Relaxed structures: amorphous C45N28Si27 at 2.998 g/cm³

A learned potential made each cell by melting and quenching, and DFT then relaxed it at 0 K.

A cell of the glass, at a fixed density (C45N28Si27), relaxed in r2SCAN+rVV10:
100
Lattice="9.7841 0 0 0 9.7841 0 0 0 9.7841" pbc="T T T"
Si 5.389 9.016 0.033
N 8.872 9.115 0.139
N 6.438 7.686 0.254
N 3.201 1.269 0.371
C 3.397 6.025 0.433
N 6.681 3.667 0.601
N 9.437 4.042 0.555
C 2.329 5.164 0.553
Si 9.687 5.685 0.772
Si 2.666 2.843 0.947
N 5.89 0.619 0.958
Si 9.681 0.695 0.986
Si 7.852 7.951 1.08
Si 5.285 4.443 1.212
C 3.272 7.154 1.281
Si 8.157 3.322 1.384
C 3.946 8.368 1.379
Si 4.516 1.439 1.473
N 8.403 1.641 1.567
N 4.256 3.141 1.63
N 8.401 6.424 1.589
C 1.516 5.559 1.71
N 0.983 9.743 2.007
Si 7.109 0.669 2.131
C 2.249 6.725 2.172
C 1.563 3.151 2.401
N 5.668 5.578 2.513
N 7.65 8.882 2.478
C 3.657 8.973 2.659
C 1.325 4.486 2.753
Si 7.411 5.682 2.783
C 3.988 0.529 2.942
N 7.892 4.018 2.921
C 1.18 0.666 3.103
C 1.216 2.125 3.283
N 6.53 1.431 3.503
C 2.194 7.096 3.464
C 2.987 8.266 3.717
Si 6.981 3.012 3.97
Si 8.229 8.298 3.971
C 0.961 4.923 4.072
Si 4.978 5.221 4.062
N 7.648 6.675 4.136
C 0.686 0.074 4.344
C 4.165 1.043 4.285
N 5.487 3.638 4.293
C 1.291 6.322 4.373
C 5.682 0.815 4.478
C 0.598 2.465 4.503
C 0.213 8.486 4.578
N 3.44 4.76 4.737
Si 3.999 3.035 4.797
C 0.054 1.126 4.984
C 0.601 3.813 4.968
C 3.022 8.803 5.042
C 7.672 9.557 5.241
C 3.55 0.239 5.346
N 5.304 6.281 5.444
C 6.227 0.016 5.454
C 8.521 0.854 5.463
C 1.049 7.314 5.461
C 7.679 3.13 5.59
Si 7.033 6.107 5.643
Si 3.545 6.105 5.845
C 2.502 7.791 5.961
C 7.785 4.397 6.054
Si 9.301 8.082 6.225
C 8.121 1.972 6.254
C 0.409 3.895 6.425
C 3.714 2.408 6.512
C 3.814 0.829 6.706
N 8.012 7.072 6.686
C 2.267 2.263 6.987
C 8.91 4.369 7.075
Si 5.363 9.569 7.111
C 1.154 3.123 7.241
C 2.495 0.996 7.436
C 4.468 3.243 7.46
N 2.988 5.913 7.452
C 8.302 1.93 7.594
N 9.445 9.067 7.563
N 5.657 2.955 7.819
Si 2.919 7.645 7.808
Si 8.52 5.963 7.889
C 8.482 3.263 8.135
N 4.634 8.093 8.152
Si 8.146 0.209 8.294
Si 3.537 4.579 8.35
N 6.929 5.555 8.38
N 6.489 9.685 8.354
Si 6.828 3.837 8.698
Si 5.746 6.646 8.906
Si 0.269 8.229 8.905
Si 0.446 3.156 8.995
N 9.671 6.572 9.035
N 1.932 8.523 9.006
Si 2.093 0.518 9.101
N 0.67 1.466 9.486
C 2.187 4.015 9.463
C 4.59 5.454 9.581

A cell of the glass, at a fixed density (C45N28Si27), relaxed in r2SCAN+rVV10:
100
Lattice="9.7841 0 0 0 9.7841 0 0 0 9.7841" pbc="T T T"
N 1.651 2.832 0.165
C 6.604 0.65 0.712
Si 2.291 4.314 0.808
C 5.562 1.716 0.905
N 8.537 3.187 0.863
C 6.313 6.767 0.905
Si 9.132 9.537 0.923
Si 6.796 3.21 1.049
C 4.831 7.048 1.037
C 3.609 9.235 0.982
Si 2.049 8.26 1.259
C 8.484 7.626 1.512
C 7.689 0.605 1.627
C 3.306 0.888 1.572
C 4.687 8.487 1.593
N 0.893 9.429 1.639
N 0.889 4.849 1.667
C 7.054 7.347 1.906
N 3.601 4.484 2
C 4.557 1.505 2.201
Si 9.59 3.578 2.205
Si 3.969 6.186 2.443
N 2.476 7.056 2.42
Si 1.683 0.936 2.477
N 6.214 3.73 2.628
C 5.482 8.977 2.559
C 9.401 7.3 2.661
N 0.663 2.236 2.766
Si 1.058 6.168 2.753
Si 4.507 3.298 2.87
C 7.695 1.049 2.985
C 6.477 8.022 3.116
C 5.213 0.461 3.32
N 8.659 4.196 3.517
C 6.519 0.954 3.923
N 4.828 6.322 3.945
C 9.015 7.811 3.873
N 1.747 0.553 4.137
C 8.653 0.875 4.077
Si 7.11 3.724 4.137
C 7.655 8.331 4.06
N 1.264 5.627 4.364
C 5.768 7.409 4.355
C 7.6 9.768 4.359
Si 0.451 1.554 4.605
N 4.137 3.594 4.565
C 4.45 9.72 4.593
Si 9.739 4.578 4.814
C 6.536 2.07 4.975
Si 4.767 5.104 5.118
C 7.144 7.262 5.051
Si 2.764 9.523 5.125
C 9.659 7.86 5.172
N 0.587 3.114 5.255
C 5.169 8.522 5.295
C 6.542 4.874 5.598
Si 1.293 6.819 5.613
C 7.566 5.998 5.736
N 2.545 7.959 5.708
C 4.062 0.813 5.935
Si 3.839 2.661 6.013
C 8.825 5.34 6.092
C 6.082 1.861 6.252
C 9.009 7.959 6.393
N 0.667 1.063 6.521
N 3.967 5.69 6.486
Si 3.952 7.421 6.466
C 7.557 7.464 6.475
C 5.929 9.103 6.466
Si 0.924 2.722 6.835
C 5.34 0.628 6.861
C 6.363 4.182 6.878
N 2.578 3.287 7.026
C 5.474 3.031 7.056
N 1.463 6.022 7.195
C 6.776 8.394 7.282
Si 2.754 4.935 7.485
N 0.046 8.317 7.563
Si 8.716 4.832 7.806
Si 0.684 0.14 7.915
N 9.651 3.384 8.035
C 6.942 4.496 8.078
N 4.022 7.725 8.138
C 5.23 0.562 8.439
Si 0.679 6.938 8.424
C 5.452 2.883 8.533
N 2.333 0.387 8.587
C 7.103 8.662 8.662
Si 3.771 9.258 8.845
N 9.044 6.117 8.904
N 6.333 3.702 9.098
N 3.112 5.054 9.185
C 6.452 9.777 9.213
N 9.501 0.777 9.253
C 4.807 1.842 9.301
Si 3.517 6.707 9.421
Si 9.678 2.494 9.493
Si 7.84 7.106 9.639
N 1.821 7.354 9.624
Si 2.844 1.651 9.684

A cell of the glass, at a fixed density (C45N28Si27), relaxed in r2SCAN+rVV10:
100
Lattice="9.7841 0 0 0 9.7841 0 0 0 9.7841" pbc="T T T"
N 6.213 1.67 0.029
C 0 3.493 0.036
Si 5.219 3.085 0.074
C 2.384 7.044 0.178
N 6.942 8.59 0.242
Si 2.701 1.669 0.409
C 4.847 6.473 0.632
Si 1.519 8.624 0.841
N 9.678 9.247 0.795
Si 5.305 0.453 0.898
Si 9.569 1.175 0.95
C 3.54 6.704 1.027
C 0.745 3.484 1.204
C 0.186 5.962 1.348
N 3.951 1.361 1.537
C 1.3 2.077 1.537
N 5.072 3.744 1.68
C 0.969 4.785 1.79
C 5.724 6.603 1.792
N 8.305 1.648 1.899
Si 6.714 8.144 1.857
N 7.787 4.624 2.127
Si 6.122 4.883 2.42
C 3.565 6.691 2.436
N 5.942 9.586 2.375
Si 4.117 2.655 2.631
Si 8.688 6.103 2.671
C 1.582 8.641 2.737
Si 8.222 2.996 2.783
C 1.457 1.476 2.925
C 1.836 4.892 2.867
C 4.837 6.843 2.944
N 8.011 7.73 2.873
C 2.459 6.237 3.283
C 1.188 0.117 3.419
C 2.555 3.674 3.468
C 1.649 7.502 3.538
C 1.703 2.492 3.845
Si 5.786 0.472 3.954
N 5.015 2.061 4.004
N 6.043 4.692 4.165
N 8.863 5.68 4.329
N 8.211 3 4.417
C 3.191 5.696 4.524
Si 8.011 8.368 4.519
C 0.685 0.026 4.745
C 3.257 4.279 4.698
Si 5.151 7.437 4.668
N 4.65 9.152 4.714
Si 7.66 4.509 4.834
N 7.308 0.197 4.877
Si 4.992 3.567 4.91
C 1.172 7.428 4.893
C 1.159 2.413 5.095
Si 0.511 5.527 5.215
N 6.793 7.351 5.308
C 0.134 8.46 5.269
N 3.823 6.561 5.39
C 0.657 1.18 5.554
C 1.127 3.638 5.892
Si 2.503 7.36 6.229
C 2.588 3.959 6.282
Si 4.333 9.587 6.311
N 7.37 4.875 6.5
Si 7.172 0.534 6.632
N 5.043 3.366 6.577
C 9.596 8.396 6.73
Si 7.264 6.572 6.765
C 0.237 1.077 6.895
C 0.242 5.902 7.033
N 3.454 1.046 7.1
C 0.404 3.457 7.15
C 2.679 5.088 7.215
N 3.337 8.448 7.15
N 5.82 9.477 7.156
N 7.264 2.148 7.253
Si 3.633 2.704 7.334
Si 6.532 3.657 7.32
C 9.427 9.635 7.322
C 1.685 6.213 7.42
C 9.079 7.051 7.382
C 0.184 2.204 7.744
C 9.769 4.641 7.761
N 6.09 6.91 7.961
C 8.233 9.758 8.154
C 3.468 5.492 8.281
Si 3.268 9.59 8.412
Si 5.906 8.514 8.602
Si 5.212 5.729 8.819
C 2.426 6.397 8.755
Si 7.666 1.627 8.856
N 6.079 4.227 8.891
C 9.112 7.048 8.932
C 9.433 2.227 9.149
N 3.611 2.738 9.109
C 9.571 4.689 9.111
Si 8.54 8.635 9.513
N 4.587 9.207 9.457
N 2.117 0.172 9.556
C 9.477 5.974 9.736
